Relaxed structures from a DFT study of the Si adatom on Si-terminated C54 TiSi2(011)

They can include metastable forms and reference structures, such as a clean host or a free molecule. Learned potentials proposed many of the starting structures, and made any amorphous part.

The clean face (14 Si and 6 Ti atoms), relaxed in r2SCAN with the first 8 atoms held:
20
Lattice="4.7786 0 0 0 5.9228 0 0 0 24" pbc="T T F"
Si 0 0.721 6.5
Si 1.195 3.682 6.5
Ti 3.584 2.753 7.462
Ti 2.389 5.715 7.462
Si 1.195 1.825 8.424
Si 0 4.786 8.424
Si 3.584 0.825 9.46
Si 2.389 3.786 9.46
Ti 0.001 2.853 10.442
Ti 1.191 5.813 10.434
Si 2.395 1.901 11.387
Si 3.583 4.886 11.389
Si 0.022 0.923 12.465
Si 1.199 3.865 12.488
Ti 3.592 2.995 13.326
Ti 2.385 5.89 13.405
Si 1.317 2.097 14.27
Si 4.706 5.046 14.383
Si 3.44 1.27 15.284
Si 4.746 3.084 15.899

A slab (56 Si and 24 Ti atoms), relaxed in r2SCAN with the first 32 atoms held:
80
Lattice="9.5573 -5.9228 0 9.5573 5.9228 0 0 0 24" pbc="T T F"
Si 9.557 -5.202 6.5
Si 5.973 -2.241 6.5
Si 10.752 -2.241 6.5
Si 4.779 0.72 6.5
Si 9.557 0.72 6.5
Si 14.336 0.72 6.5
Si 5.973 3.682 6.5
Si 10.752 3.682 6.5
Ti 8.363 -3.169 7.462
Ti 13.141 -3.169 7.462
Ti 2.389 -0.208 7.462
Ti 7.168 -0.208 7.462
Ti 11.947 -0.208 7.462
Ti 16.725 -0.208 7.462
Ti 8.363 2.753 7.462
Ti 13.141 2.753 7.462
Si 10.752 -4.098 8.424
Si 4.779 -1.137 8.424
Si 9.557 -1.137 8.424
Si 14.336 -1.137 8.424
Si 5.973 1.825 8.424
Si 10.752 1.825 8.424
Si 15.531 1.825 8.424
Si 9.557 4.786 8.424
Si 8.363 -5.098 9.46
Si 7.168 -2.137 9.46
Si 11.947 -2.137 9.46
Si 3.584 0.824 9.46
Si 8.363 0.825 9.46
Si 13.141 0.824 9.46
Si 7.168 3.786 9.46
Si 11.947 3.786 9.46
Ti 9.559 -3.07 10.442
Ti 1.19 -0.107 10.433
Ti 5.969 -0.107 10.433
Ti 10.748 -0.107 10.433
Ti 15.526 -0.107 10.433
Ti 4.78 2.853 10.442
Ti 9.559 2.853 10.442
Ti 14.338 2.853 10.442
Si 7.174 -4.019 11.386
Si 11.953 -4.019 11.386
Si 3.584 -1.034 11.388
Si 8.363 -1.034 11.388
Si 13.141 -1.034 11.388
Si 7.174 1.904 11.386
Si 11.953 1.904 11.386
Si 8.363 4.888 11.388
Si 9.58 -5 12.465
Si 5.979 -2.057 12.488
Si 10.758 -2.057 12.488
Si 15.536 -2.057 12.488
Si 4.801 0.923 12.465
Si 9.58 0.923 12.465
Si 14.358 0.923 12.465
Si 10.758 3.866 12.488
Ti 8.372 -2.925 13.326
Ti 13.15 -2.925 13.326
Ti 8.372 2.997 13.326
Ti 13.15 2.997 13.326
Ti 2.386 -0.031 13.406
Ti 7.165 -0.031 13.406
Ti 11.943 -0.031 13.406
Ti 16.722 -0.031 13.406
Si 10.875 -3.825 14.271
Si 6.097 2.098 14.271
Si 10.875 2.098 14.271
Si 15.654 2.098 14.271
Si 4.707 -0.873 14.384
Si 9.486 -0.873 14.384
Si 14.264 -0.873 14.384
Si 9.486 5.05 14.384
Si 8.22 -4.651 15.285
Si 3.441 1.271 15.285
Si 8.22 1.271 15.285
Si 12.998 1.271 15.285
Si 4.748 -2.837 15.9
Si 9.526 -2.837 15.9
Si 14.305 -2.837 15.9
Si 9.526 3.086 15.9

A slab (57 Si and 24 Ti atoms), relaxed in r2SCAN with the first 32 atoms held:
81
Lattice="9.5573 -5.9228 0 9.5573 5.9228 0 0 0 24" pbc="T T F"
Si 9.557 -5.202 6.5
Si 5.973 -2.241 6.5
Si 10.752 -2.241 6.5
Si 4.779 0.72 6.5
Si 9.557 0.72 6.5
Si 14.336 0.72 6.5
Si 5.973 3.682 6.5
Si 10.752 3.682 6.5
Ti 8.363 -3.169 7.462
Ti 13.141 -3.169 7.462
Ti 2.389 -0.208 7.462
Ti 7.168 -0.208 7.462
Ti 11.947 -0.208 7.462
Ti 16.725 -0.208 7.462
Ti 8.363 2.753 7.462
Ti 13.141 2.753 7.462
Si 10.752 -4.098 8.424
Si 4.779 -1.137 8.424
Si 9.557 -1.137 8.424
Si 14.336 -1.137 8.424
Si 5.973 1.825 8.424
Si 10.752 1.825 8.424
Si 15.531 1.825 8.424
Si 9.557 4.786 8.424
Si 8.363 -5.098 9.46
Si 7.168 -2.137 9.46
Si 11.947 -2.137 9.46
Si 3.584 0.824 9.46
Si 8.363 0.825 9.46
Si 13.141 0.824 9.46
Si 7.168 3.786 9.46
Si 11.947 3.786 9.46
Ti 9.556 -3.077 10.434
Ti 1.181 -0.103 10.438
Ti 5.981 -0.093 10.419
Ti 10.765 -0.107 10.425
Ti 15.523 -0.102 10.444
Ti 14.322 2.848 10.438
Ti 9.56 2.858 10.443
Ti 4.79 2.831 10.467
Si 7.141 -3.997 11.431
Si 11.938 -4.003 11.361
Si 8.384 -1.061 11.375
Si 13.142 -1.06 11.405
Si 3.595 -1.015 11.402
Si 7.191 1.907 11.393
Si 11.959 1.926 11.393
Si 8.332 4.901 11.396
Si 5.955 -1.969 12.326
Si 9.516 -4.961 12.432
Si 9.557 0.893 12.407
Si 10.756 3.904 12.447
Si 10.741 -2.078 12.5
Si 15.566 -2.087 12.52
Si 4.846 0.866 12.501
Si 14.322 0.957 12.454
Ti 13.143 -3.012 13.328
Ti 2.325 0.038 13.334
Ti 8.425 2.999 13.333
Ti 8.296 -2.902 13.41
Ti 7.269 -0.028 13.363
Ti 11.935 -0.047 13.388
Ti 16.682 0.01 13.422
Ti 13.141 3.071 13.385
Si 10.866 2.089 14.13
Si 10.779 -3.827 14.283
Si 14.232 -0.939 14.328
Si 6.179 2.039 14.32
Si 9.56 -0.878 14.405
Si 9.475 5.124 14.38
Si 15.348 1.875 14.567
Si 5.823 -1.691 14.689
Si 8.247 -4.694 15.336
Si 3.637 -1.036 15.333
Si 8.355 1.202 15.323
Si 13.136 1.209 15.278
Si 3.283 1.343 15.378
Si 14.345 -2.856 15.893
Si 9.539 3.151 15.884
Si 9.51 -2.841 15.964
Si 12 3.051 16.142

A slab (57 Si and 24 Ti atoms), relaxed in r2SCAN with the first 32 atoms held:
81
Lattice="9.5573 -5.9228 0 9.5573 5.9228 0 0 0 24" pbc="T T F"
Si 9.557 -5.202 6.5
Si 5.973 -2.241 6.5
Si 10.752 -2.241 6.5
Si 4.779 0.72 6.5
Si 9.557 0.72 6.5
Si 14.336 0.72 6.5
Si 5.973 3.682 6.5
Si 10.752 3.682 6.5
Ti 8.363 -3.169 7.462
Ti 13.141 -3.169 7.462
Ti 2.389 -0.208 7.462
Ti 7.168 -0.208 7.462
Ti 11.947 -0.208 7.462
Ti 16.725 -0.208 7.462
Ti 8.363 2.753 7.462
Ti 13.141 2.753 7.462
Si 10.752 -4.098 8.424
Si 4.779 -1.137 8.424
Si 9.557 -1.137 8.424
Si 14.336 -1.137 8.424
Si 5.973 1.825 8.424
Si 10.752 1.825 8.424
Si 15.531 1.825 8.424
Si 9.557 4.786 8.424
Si 8.363 -5.098 9.46
Si 7.168 -2.137 9.46
Si 11.947 -2.137 9.46
Si 3.584 0.824 9.46
Si 8.363 0.825 9.46
Si 13.141 0.824 9.46
Si 7.168 3.786 9.46
Si 11.947 3.786 9.46
Ti 9.558 -3.071 10.442
Ti 1.194 -0.106 10.429
Ti 5.965 -0.099 10.418
Ti 10.746 -0.106 10.437
Ti 15.534 -0.111 10.43
Ti 4.779 2.851 10.44
Ti 14.329 2.855 10.418
Ti 9.568 2.85 10.462
Si 7.172 -4.013 11.376
Si 11.946 -4.017 11.403
Si 3.579 -1.023 11.396
Si 8.359 -1.031 11.395
Si 13.141 -1.046 11.383
Si 7.178 1.885 11.409
Si 11.959 1.907 11.39
Si 8.371 4.887 11.385
Si 5.957 -2.042 12.397
Si 14.33 0.908 12.422
Si 9.587 -5.008 12.465
Si 10.75 -2.051 12.494
Si 15.543 -2.073 12.495
Si 4.805 0.94 12.47
Si 9.591 0.927 12.476
Si 10.784 3.867 12.516
Ti 8.366 -2.924 13.318
Ti 13.136 -2.913 13.338
Ti 8.37 2.998 13.332
Ti 13.195 2.99 13.331
Ti 2.39 -0.002 13.445
Ti 11.979 -0.019 13.385
Ti 16.722 -0.029 13.392
Ti 7.151 -0.069 13.457
Si 15.655 2.088 14.209
Si 10.8 -3.746 14.271
Si 4.731 -0.848 14.309
Si 6.088 2.085 14.303
Si 10.939 2.087 14.321
Si 14.298 -0.888 14.388
Si 9.557 -0.831 14.356
Si 9.486 5.018 14.402
Si 8.323 -4.76 15.253
Si 13.15 1.208 15.272
Si 8.21 1.265 15.31
Si 3.34 1.354 15.329
Si 7.14 -1.923 15.403
Si 4.742 -2.772 15.928
Si 14.304 -2.822 15.92
Si 9.542 3.057 15.916
Si 9.346 -2.794 16.032

A slab (57 Si and 24 Ti atoms), relaxed in r2SCAN with the first 32 atoms held:
81
Lattice="9.5573 -5.9228 0 9.5573 5.9228 0 0 0 24" pbc="T T F"
Si 9.557 -5.202 6.5
Si 5.973 -2.241 6.5
Si 10.752 -2.241 6.5
Si 4.779 0.72 6.5
Si 9.557 0.72 6.5
Si 14.336 0.72 6.5
Si 5.973 3.682 6.5
Si 10.752 3.682 6.5
Ti 8.363 -3.169 7.462
Ti 13.141 -3.169 7.462
Ti 2.389 -0.208 7.462
Ti 7.168 -0.208 7.462
Ti 11.947 -0.208 7.462
Ti 16.725 -0.208 7.462
Ti 8.363 2.753 7.462
Ti 13.141 2.753 7.462
Si 10.752 -4.098 8.424
Si 4.779 -1.137 8.424
Si 9.557 -1.137 8.424
Si 14.336 -1.137 8.424
Si 5.973 1.825 8.424
Si 10.752 1.825 8.424
Si 15.531 1.825 8.424
Si 9.557 4.786 8.424
Si 8.363 -5.098 9.46
Si 7.168 -2.137 9.46
Si 11.947 -2.137 9.46
Si 3.584 0.824 9.46
Si 8.363 0.825 9.46
Si 13.141 0.824 9.46
Si 7.168 3.786 9.46
Si 11.947 3.786 9.46
Ti 9.568 -3.074 10.447
Ti 1.184 -0.092 10.418
Ti 5.968 -0.113 10.441
Ti 10.752 -0.107 10.426
Ti 15.534 -0.108 10.439
Ti 9.545 2.849 10.406
Ti 4.787 2.86 10.445
Ti 14.34 2.852 10.445
Si 7.168 -4.016 11.433
Si 11.953 -4.026 11.41
Si 8.351 -1.068 11.389
Si 3.571 -1.047 11.393
Si 13.153 -1.037 11.383
Si 7.174 1.92 11.393
Si 11.951 1.918 11.37
Si 8.353 4.881 11.412
Si 4.768 0.927 12.432
Si 9.501 0.871 12.423
Si 10.715 3.911 12.35
Si 9.575 -5.003 12.506
Si 15.562 -2.076 12.528
Si 5.97 -2.046 12.504
Si 10.758 -2.044 12.512
Si 14.366 0.898 12.472
Ti 13.151 -2.924 13.349
Ti 8.363 -2.905 13.373
Ti 2.374 -0.071 13.441
Ti 7.19 -0.009 13.358
Ti 11.942 -0.003 13.352
Ti 8.373 2.946 13.419
Ti 13.122 2.964 13.358
Ti 16.728 -0.01 13.467
Si 10.797 2.118 14.068
Si 10.871 -3.838 14.297
Si 6.017 -3.711 14.305
Si 6.037 2.021 14.29
Si 9.547 5.052 14.257
Si 4.797 -0.774 14.374
Si 9.483 -0.816 14.433
Si 14.252 -0.85 14.459
Si 8.047 -4.562 15.371
Si 13.035 1.033 15.419
Si 3.385 1.251 15.35
Si 11.757 3.963 15.357
Si 9.522 -2.877 15.934
Si 14.274 -2.869 15.915
Si 10.723 0.568 15.951
Si 9.637 2.825 15.966
Si 14.036 3.116 16.008

A slab (57 Si and 24 Ti atoms), relaxed in r2SCAN with the first 32 atoms held:
81
Lattice="9.5573 -5.9228 0 9.5573 5.9228 0 0 0 24" pbc="T T F"
Si 9.557 -5.202 6.5
Si 5.973 -2.241 6.5
Si 10.752 -2.241 6.5
Si 4.779 0.72 6.5
Si 9.557 0.72 6.5
Si 14.336 0.72 6.5
Si 5.973 3.682 6.5
Si 10.752 3.682 6.5
Ti 8.363 -3.169 7.462
Ti 13.141 -3.169 7.462
Ti 2.389 -0.208 7.462
Ti 7.168 -0.208 7.462
Ti 11.947 -0.208 7.462
Ti 16.725 -0.208 7.462
Ti 8.363 2.753 7.462
Ti 13.141 2.753 7.462
Si 10.752 -4.098 8.424
Si 4.779 -1.137 8.424
Si 9.557 -1.137 8.424
Si 14.336 -1.137 8.424
Si 5.973 1.825 8.424
Si 10.752 1.825 8.424
Si 15.531 1.825 8.424
Si 9.557 4.786 8.424
Si 8.363 -5.098 9.46
Si 7.168 -2.137 9.46
Si 11.947 -2.137 9.46
Si 3.584 0.824 9.46
Si 8.363 0.825 9.46
Si 13.141 0.824 9.46
Si 7.168 3.786 9.46
Si 11.947 3.786 9.46
Ti 9.556 -3.071 10.434
Ti 1.189 -0.111 10.423
Ti 5.973 -0.105 10.429
Ti 10.747 -0.095 10.429
Ti 15.523 -0.116 10.446
Ti 14.337 2.853 10.437
Ti 9.565 2.847 10.457
Ti 4.78 2.851 10.45
Si 7.171 -4.026 11.392
Si 11.941 -4.006 11.371
Si 3.586 -1.033 11.369
Si 8.363 -1.032 11.386
Si 13.134 -1.044 11.402
Si 7.179 1.902 11.41
Si 11.961 1.906 11.401
Si 8.354 4.877 11.389
Si 9.531 -5.027 12.421
Si 10.751 -2.008 12.441
Si 15.521 -2.07 12.512
Si 5.998 -2.044 12.453
Si 4.8 0.896 12.452
Si 9.578 0.916 12.496
Si 14.346 0.912 12.483
Si 10.771 3.875 12.479
Ti 8.378 -2.932 13.33
Ti 13.157 3.02 13.338
Ti 13.127 -2.98 13.362
Ti 2.372 -0.007 13.35
Ti 7.167 -0.043 13.412
Ti 11.94 -0.02 13.414
Ti 16.711 -0.037 13.427
Ti 8.383 3.007 13.357
Si 10.799 -3.803 14.104
Si 15.622 2.145 14.221
Si 6.108 2.086 14.281
Si 10.885 2.122 14.288
Si 9.525 -0.869 14.364
Si 14.24 -0.906 14.41
Si 4.67 -0.81 14.467
Si 9.507 5.096 14.453
Si 8.197 1.235 15.305
Si 12.994 1.278 15.3
Si 8.052 -4.678 15.363
Si 3.448 1.151 15.371
Si 14.307 -2.892 15.922
Si 4.755 -2.83 15.908
Si 9.504 3.031 15.94
Si 9.556 -3.009 15.955
Si 1.191 0.556 16.05

A slab (57 Si and 24 Ti atoms), relaxed in r2SCAN with the first 32 atoms held:
81
Lattice="9.5573 -5.9228 0 9.5573 5.9228 0 0 0 24" pbc="T T F"
Si 9.557 -5.202 6.5
Si 5.973 -2.241 6.5
Si 10.752 -2.241 6.5
Si 4.779 0.72 6.5
Si 9.557 0.72 6.5
Si 14.336 0.72 6.5
Si 5.973 3.682 6.5
Si 10.752 3.682 6.5
Ti 8.363 -3.169 7.462
Ti 13.141 -3.169 7.462
Ti 2.389 -0.208 7.462
Ti 7.168 -0.208 7.462
Ti 11.947 -0.208 7.462
Ti 16.725 -0.208 7.462
Ti 8.363 2.753 7.462
Ti 13.141 2.753 7.462
Si 10.752 -4.098 8.424
Si 4.779 -1.137 8.424
Si 9.557 -1.137 8.424
Si 14.336 -1.137 8.424
Si 5.973 1.825 8.424
Si 10.752 1.825 8.424
Si 15.531 1.825 8.424
Si 9.557 4.786 8.424
Si 8.363 -5.098 9.46
Si 7.168 -2.137 9.46
Si 11.947 -2.137 9.46
Si 3.584 0.824 9.46
Si 8.363 0.825 9.46
Si 13.141 0.824 9.46
Si 7.168 3.786 9.46
Si 11.947 3.786 9.46
Ti 9.558 -3.059 10.427
Ti 1.186 -0.103 10.434
Ti 10.758 -0.108 10.408
Ti 15.529 -0.11 10.441
Ti 9.555 2.849 10.441
Ti 14.337 2.848 10.448
Ti 5.97 -0.113 10.453
Ti 4.787 2.852 10.453
Si 7.17 -4.006 11.398
Si 11.956 -4.023 11.39
Si 8.35 -1.058 11.389
Si 3.587 -1.05 11.404
Si 13.15 -1.037 11.377
Si 7.174 1.915 11.399
Si 11.945 1.916 11.389
Si 8.352 4.89 11.38
Si 9.516 0.898 12.378
Si 10.765 3.892 12.389
Si 9.572 -4.978 12.465
Si 5.948 -2.066 12.522
Si 10.774 -2.066 12.46
Si 15.554 -2.079 12.544
Si 4.798 0.926 12.481
Si 14.339 0.896 12.463
Ti 13.134 -2.923 13.336
Ti 11.919 0.002 13.34
Ti 8.361 -2.925 13.352
Ti 2.388 0.002 13.386
Ti 7.178 -0.037 13.393
Ti 16.703 0.002 13.394
Ti 13.077 2.934 13.407
Ti 8.373 2.993 13.388
Si 10.843 -3.811 14.297
Si 10.585 1.945 14.275
Si 6.104 2.038 14.334
Si 15.609 2.126 14.296
Si 9.384 5.253 14.3
Si 4.725 -0.868 14.409
Si 9.507 -0.88 14.367
Si 14.225 -0.87 14.455
Si 11.243 4.039 14.966
Si 8.468 1.246 15.338
Si 3.409 1.264 15.309
Si 8.089 -4.621 15.371
Si 13.021 1.057 15.379
Si 9.485 -2.875 15.949
Si 14.296 -2.87 15.917
Si 10.757 0.305 16.044
Si 14.244 3.007 15.975

A slab (57 Si and 24 Ti atoms), relaxed in r2SCAN with the first 32 atoms held:
81
Lattice="9.5573 -5.9228 0 9.5573 5.9228 0 0 0 24" pbc="T T F"
Si 9.557 -5.202 6.5
Si 5.973 -2.241 6.5
Si 10.752 -2.241 6.5
Si 4.779 0.72 6.5
Si 9.557 0.72 6.5
Si 14.336 0.72 6.5
Si 5.973 3.682 6.5
Si 10.752 3.682 6.5
Ti 8.363 -3.169 7.462
Ti 13.141 -3.169 7.462
Ti 2.389 -0.208 7.462
Ti 7.168 -0.208 7.462
Ti 11.947 -0.208 7.462
Ti 16.725 -0.208 7.462
Ti 8.363 2.753 7.462
Ti 13.141 2.753 7.462
Si 10.752 -4.098 8.424
Si 4.779 -1.137 8.424
Si 9.557 -1.137 8.424
Si 14.336 -1.137 8.424
Si 5.973 1.825 8.424
Si 10.752 1.825 8.424
Si 15.531 1.825 8.424
Si 9.557 4.786 8.424
Si 8.363 -5.098 9.46
Si 7.168 -2.137 9.46
Si 11.947 -2.137 9.46
Si 3.584 0.824 9.46
Si 8.363 0.825 9.46
Si 13.141 0.824 9.46
Si 7.168 3.786 9.46
Si 11.947 3.786 9.46
Ti 9.55 -3.065 10.425
Ti 1.186 -0.099 10.426
Ti 5.973 -0.09 10.423
Ti 10.757 -0.105 10.434
Ti 15.534 -0.108 10.428
Ti 9.559 2.849 10.427
Ti 14.323 2.853 10.415
Ti 4.785 2.83 10.48
Si 7.145 -4 11.426
Si 11.929 -4.012 11.387
Si 3.589 -1.029 11.438
Si 8.38 -1.048 11.387
Si 13.134 -1.05 11.39
Si 7.191 1.902 11.397
Si 11.969 1.921 11.408
Si 8.358 4.886 11.377
Si 5.947 -1.987 12.316
Si 9.525 -4.968 12.44
Si 9.571 0.918 12.445
Si 14.33 0.922 12.417
Si 10.753 3.895 12.399
Si 15.573 -2.107 12.536
Si 10.741 -2.046 12.482
Si 4.819 0.86 12.514
Ti 13.129 -2.973 13.322
Ti 8.415 3.002 13.338
Ti 8.287 -2.897 13.422
Ti 2.327 0.016 13.403
Ti 7.235 -0.038 13.383
Ti 11.955 -0.012 13.414
Ti 16.73 -0.034 13.384
Ti 13.185 3.024 13.377
Si 10.743 -3.783 14.239
Si 10.895 2.102 14.239
Si 6.136 2.024 14.331
Si 9.51 5.08 14.348
Si 9.559 -0.886 14.425
Si 14.268 -0.908 14.357
Si 15.483 1.851 14.388
Si 5.852 -1.754 14.696
Si 8.318 -4.715 15.287
Si 8.382 1.221 15.274
Si 13.239 1.172 15.286
Si 11.849 4.166 15.298
Si 3.173 1.419 15.385
Si 14.278 -2.836 15.857
Si 9.517 -2.848 16.008
Si 9.538 3.155 15.95
Si 13.778 3.25 16.233

A slab (57 Si and 24 Ti atoms), relaxed in r2SCAN with the first 32 atoms held:
81
Lattice="9.5573 -5.9228 0 9.5573 5.9228 0 0 0 24" pbc="T T F"
Si 9.557 -5.202 6.5
Si 5.973 -2.241 6.5
Si 10.752 -2.241 6.5
Si 4.779 0.72 6.5
Si 9.557 0.72 6.5
Si 14.336 0.72 6.5
Si 5.973 3.682 6.5
Si 10.752 3.682 6.5
Ti 8.363 -3.169 7.462
Ti 13.141 -3.169 7.462
Ti 2.389 -0.208 7.462
Ti 7.168 -0.208 7.462
Ti 11.947 -0.208 7.462
Ti 16.725 -0.208 7.462
Ti 8.363 2.753 7.462
Ti 13.141 2.753 7.462
Si 10.752 -4.098 8.424
Si 4.779 -1.137 8.424
Si 9.557 -1.137 8.424
Si 14.336 -1.137 8.424
Si 5.973 1.825 8.424
Si 10.752 1.825 8.424
Si 15.531 1.825 8.424
Si 9.557 4.786 8.424
Si 8.363 -5.098 9.46
Si 7.168 -2.137 9.46
Si 11.947 -2.137 9.46
Si 3.584 0.824 9.46
Si 8.363 0.825 9.46
Si 13.141 0.824 9.46
Si 7.168 3.786 9.46
Si 11.947 3.786 9.46
Ti 9.54 -3.078 10.419
Ti 1.186 -0.101 10.441
Ti 10.756 -0.084 10.406
Ti 15.543 -0.108 10.429
Ti 4.782 2.836 10.442
Ti 14.338 2.869 10.438
Ti 5.956 -0.108 10.459
Ti 9.561 2.838 10.461
Si 7.188 -3.998 11.4
Si 11.92 -4.008 11.435
Si 13.175 -1.065 11.354
Si 3.557 -1.018 11.41
Si 8.366 -1.032 11.419
Si 7.168 1.903 11.389
Si 11.956 1.943 11.362
Si 8.364 4.86 11.396
Si 10.753 -1.958 12.26
Si 14.371 0.927 12.435
Si 9.543 -4.968 12.455
Si 5.981 -2.059 12.47
Si 15.519 -2.095 12.517
Si 9.603 0.873 12.48
Si 4.749 0.954 12.485
Si 10.755 3.848 12.525
Ti 12.056 0.028 13.276
Ti 16.689 -0.038 13.34
Ti 13.148 2.99 13.334
Ti 8.398 -2.892 13.414
Ti 13.041 -2.892 13.406
Ti 2.342 -0.002 13.44
Ti 7.109 -0.02 13.393
Ti 8.356 2.925 13.363
Si 15.614 2.091 14.238
Si 10.879 2.027 14.272
Si 6.046 2.077 14.344
Si 4.694 -0.889 14.416
Si 14.297 -0.859 14.366
Si 9.42 5.027 14.383
Si 10.683 -4.006 14.536
Si 10.761 -1.657 14.58
Si 8.025 -4.813 15.329
Si 8.57 -1.102 15.27
Si 3.607 1.212 15.28
Si 12.976 1.244 15.304
Si 8.133 1.273 15.42
Si 4.736 -2.865 15.909
Si 9.562 3.061 15.91
Si 14.295 -2.805 15.961
Si 9.245 -3.156 16.337

A slab (57 Si and 24 Ti atoms), relaxed in r2SCAN with the first 32 atoms held:
81
Lattice="9.5573 -5.9228 0 9.5573 5.9228 0 0 0 24" pbc="T T F"
Si 9.557 -5.202 6.5
Si 5.973 -2.241 6.5
Si 10.752 -2.241 6.5
Si 4.779 0.72 6.5
Si 9.557 0.72 6.5
Si 14.336 0.72 6.5
Si 5.973 3.682 6.5
Si 10.752 3.682 6.5
Ti 8.363 -3.169 7.462
Ti 13.141 -3.169 7.462
Ti 2.389 -0.208 7.462
Ti 7.168 -0.208 7.462
Ti 11.947 -0.208 7.462
Ti 16.725 -0.208 7.462
Ti 8.363 2.753 7.462
Ti 13.141 2.753 7.462
Si 10.752 -4.098 8.424
Si 4.779 -1.137 8.424
Si 9.557 -1.137 8.424
Si 14.336 -1.137 8.424
Si 5.973 1.825 8.424
Si 10.752 1.825 8.424
Si 15.531 1.825 8.424
Si 9.557 4.786 8.424
Si 8.363 -5.098 9.46
Si 7.168 -2.137 9.46
Si 11.947 -2.137 9.46
Si 3.584 0.824 9.46
Si 8.363 0.825 9.46
Si 13.141 0.824 9.46
Si 7.168 3.786 9.46
Si 11.947 3.786 9.46
Ti 1.196 -0.085 10.413
Ti 5.981 -0.111 10.444
Ti 10.744 -0.102 10.433
Ti 15.522 -0.111 10.446
Ti 9.544 2.845 10.431
Ti 4.78 2.857 10.432
Ti 14.339 2.851 10.434
Ti 9.56 -3.079 10.466
Si 7.158 -4.001 11.383
Si 11.966 -4.003 11.373
Si 3.608 -1.067 11.383
Si 8.35 -1.051 11.413
Si 13.126 -1.041 11.385
Si 7.179 1.915 11.404
Si 11.931 1.94 11.39
Si 8.363 4.9 11.405
Si 10.744 3.966 12.309
Si 9.518 0.941 12.442
Si 14.29 0.935 12.434
Si 9.589 -5.032 12.491
Si 10.765 -2.086 12.51
Si 15.516 -2.071 12.478
Si 4.806 0.925 12.458
Si 5.947 -2.092 12.552
Ti 13.134 -2.923 13.341
Ti 2.475 -0.001 13.315
Ti 11.903 0.026 13.346
Ti 16.649 -0.015 13.347
Ti 8.345 -2.986 13.366
Ti 7.163 -0.044 13.437
Ti 13.048 2.976 13.431
Ti 8.36 3.069 13.397
Si 10.878 -3.911 14.317
Si 15.565 2.037 14.296
Si 6.051 2.056 14.292
Si 10.676 2.059 14.321
Si 9.523 -0.966 14.394
Si 4.733 -0.878 14.431
Si 14.199 -0.823 14.433
Si 10.585 4.352 14.669
Si 8.3 -4.775 15.245
Si 8.546 1.219 15.206
Si 3.481 1.234 15.286
Si 12.954 1.129 15.404
Si 8.344 4.745 15.354
Si 4.718 -2.914 15.95
Si 14.285 -2.842 15.907
Si 9.549 -2.98 16.015
Si 10.724 0.322 16.074

A slab (57 Si and 24 Ti atoms), relaxed in r2SCAN with the first 32 atoms held:
81
Lattice="9.5573 -5.9228 0 9.5573 5.9228 0 0 0 24" pbc="T T F"
Si 9.557 -5.202 6.5
Si 5.973 -2.241 6.5
Si 10.752 -2.241 6.5
Si 4.779 0.72 6.5
Si 9.557 0.72 6.5
Si 14.336 0.72 6.5
Si 5.973 3.682 6.5
Si 10.752 3.682 6.5
Ti 8.363 -3.169 7.462
Ti 13.141 -3.169 7.462
Ti 2.389 -0.208 7.462
Ti 7.168 -0.208 7.462
Ti 11.947 -0.208 7.462
Ti 16.725 -0.208 7.462
Ti 8.363 2.753 7.462
Ti 13.141 2.753 7.462
Si 10.752 -4.098 8.424
Si 4.779 -1.137 8.424
Si 9.557 -1.137 8.424
Si 14.336 -1.137 8.424
Si 5.973 1.825 8.424
Si 10.752 1.825 8.424
Si 15.531 1.825 8.424
Si 9.557 4.786 8.424
Si 8.363 -5.098 9.46
Si 7.168 -2.137 9.46
Si 11.947 -2.137 9.46
Si 3.584 0.824 9.46
Si 8.363 0.825 9.46
Si 13.141 0.824 9.46
Si 7.168 3.786 9.46
Si 11.947 3.786 9.46
Ti 9.56 -3.067 10.445
Ti 1.185 -0.094 10.418
Ti 5.972 -0.118 10.449
Ti 10.755 -0.107 10.416
Ti 15.533 -0.11 10.436
Ti 9.548 2.846 10.425
Ti 4.783 2.866 10.444
Ti 14.342 2.852 10.448
Si 7.172 -4.027 11.424
Si 11.956 -4.039 11.406
Si 3.568 -1.056 11.392
Si 8.37 -1.041 11.397
Si 13.14 -1.025 11.385
Si 7.155 1.914 11.378
Si 11.951 1.919 11.373
Si 8.37 4.891 11.407
Si 4.758 0.921 12.434
Si 9.544 0.93 12.396
Si 10.744 3.874 12.38
Si 9.583 -5.029 12.532
Si 10.792 -2.059 12.459
Si 15.545 -2.051 12.528
Si 5.977 -2.047 12.513
Si 14.368 0.893 12.475
Ti 13.138 -2.918 13.338
Ti 8.358 2.959 13.345
Ti 8.367 -2.938 13.354
Ti 2.389 -0.044 13.416
Ti 7.207 -0.002 13.386
Ti 11.921 0.039 13.368
Ti 13.122 2.953 13.355
Ti 16.736 -0.02 13.477
Si 10.869 -3.815 14.298
Si 6.004 -3.718 14.28
Si 6 2.046 14.254
Si 10.751 2.254 14.339
Si 9.589 5.004 14.275
Si 9.589 -0.982 14.365
Si 14.233 -0.858 14.448
Si 4.765 -0.776 14.372
Si 8.757 1.174 15.124
Si 8.01 -4.55 15.371
Si 13.055 1.091 15.364
Si 3.372 1.283 15.353
Si 11.833 4.073 15.392
Si 14.299 -2.861 15.919
Si 9.507 -2.895 15.973
Si 4.497 -2.782 16.012
Si 10.839 0.314 16.023
